Relaxed crystal structures

MgAl2O4 (Fd-3m), relaxed in r2SCAN:
{"group": "Fd-3m", "origin": 2, "cell": {"a": 8.077}, "sites": [["Mg", "8a", 0.125, 0.125, 0.125], ["Al", "16d", 0.5, 0.5, 0.5], ["O", "32e", 0.2636, 0.2636, 0.2636]]}

Mg2SiO4 (Fd-3m), relaxed in r2SCAN:
{"group": "Fd-3m", "origin": 2, "cell": {"a": 8.051}, "sites": [["Si", "8a", 0.125, 0.125, 0.125], ["Mg", "16d", 0.5, 0.5, 0.5], ["O", "32e", 0.2443, 0.2443, 0.2443]]}

Mg2SiO4 (Fd-3m), relaxed in HSEsol:
{"group": "Fd-3m", "origin": 2, "cell": {"a": 8.011}, "sites": [["Si", "8a", 0.125, 0.125, 0.125], ["Mg", "16d", 0.5, 0.5, 0.5], ["O", "32e", 0.2443, 0.2443, 0.2443]]}

ZnRh2O4 (Fd-3m), relaxed in r2SCAN:
{"group": "Fd-3m", "origin": 2, "cell": {"a": 8.525}, "sites": [["Zn", "8a", 0.125, 0.125, 0.125], ["Rh", "16d", 0.5, 0.5, 0.5], ["O", "32e", 0.26, 0.26, 0.26]]}

BeAl2O4 (Fd-3m), relaxed in r2SCAN:
{"group": "Fd-3m", "origin": 2, "cell": {"a": 7.691}, "sites": [["Be", "8a", 0.125, 0.125, 0.125], ["Al", "16d", 0.5, 0.5, 0.5], ["O", "32e", 0.2547, 0.2547, 0.2547]]}

BeAl2O4 (Pnma), relaxed in r2SCAN:
{"group": "Pnma", "cell": {"a": 9.399, "b": 5.47, "c": 4.422}, "sites": [["Be", "4c", 0.0928, 0.25, 0.4337], ["Al", "4a", 0, 0, 0], ["Al", "4c", 0.2725, 0.25, 0.9951], ["O", "4c", 0.0903, 0.25, 0.787], ["O", "4c", 0.4331, 0.25, 0.2415], ["O", "8d", 0.1633, 0.0155, 0.2565]]}

BeAl2O4 (Fd-3m), relaxed in HSEsol:
{"group": "Fd-3m", "origin": 2, "cell": {"a": 7.642}, "sites": [["Be", "8a", 0.125, 0.125, 0.125], ["Al", "16d", 0.5, 0.5, 0.5], ["O", "32e", 0.2545, 0.2545, 0.2545]]}

BeRh2O4 (Fd-3m), relaxed in r2SCAN:
{"group": "Fd-3m", "origin": 2, "cell": {"a": 8.126}, "sites": [["Be", "8a", 0.125, 0.125, 0.125], ["Rh", "16d", 0.5, 0.5, 0.5], ["O", "32e", 0.2472, 0.2472, 0.2472]]}

BeGa2O4 (Fd-3m), relaxed in r2SCAN:
{"group": "Fd-3m", "origin": 2, "cell": {"a": 7.962}, "sites": [["Be", "8a", 0.125, 0.125, 0.125], ["Ga", "16d", 0.5, 0.5, 0.5], ["O", "32e", 0.2513, 0.2513, 0.2513]]}

BeAl2O4 (R-3), relaxed in r2SCAN:
{"group": "R-3", "cell": {"a": 13.09, "c": 8.717}, "sites": [["Al", "18f", 0.0154, 0.2098, 0.0829], ["Al", "18f", 0.0231, 0.2164, 0.4185], ["Be", "18f", 0.211, 0.1934, 0.2493], ["O", "18f", 0.096, 0.2146, 0.2491], ["O", "18f", 0.3284, 0.326, 0.2497], ["O", "18f", 0.2096, 0.1202, 0.4086], ["O", "18f", 0.2055, 0.1237, 0.0906]]}
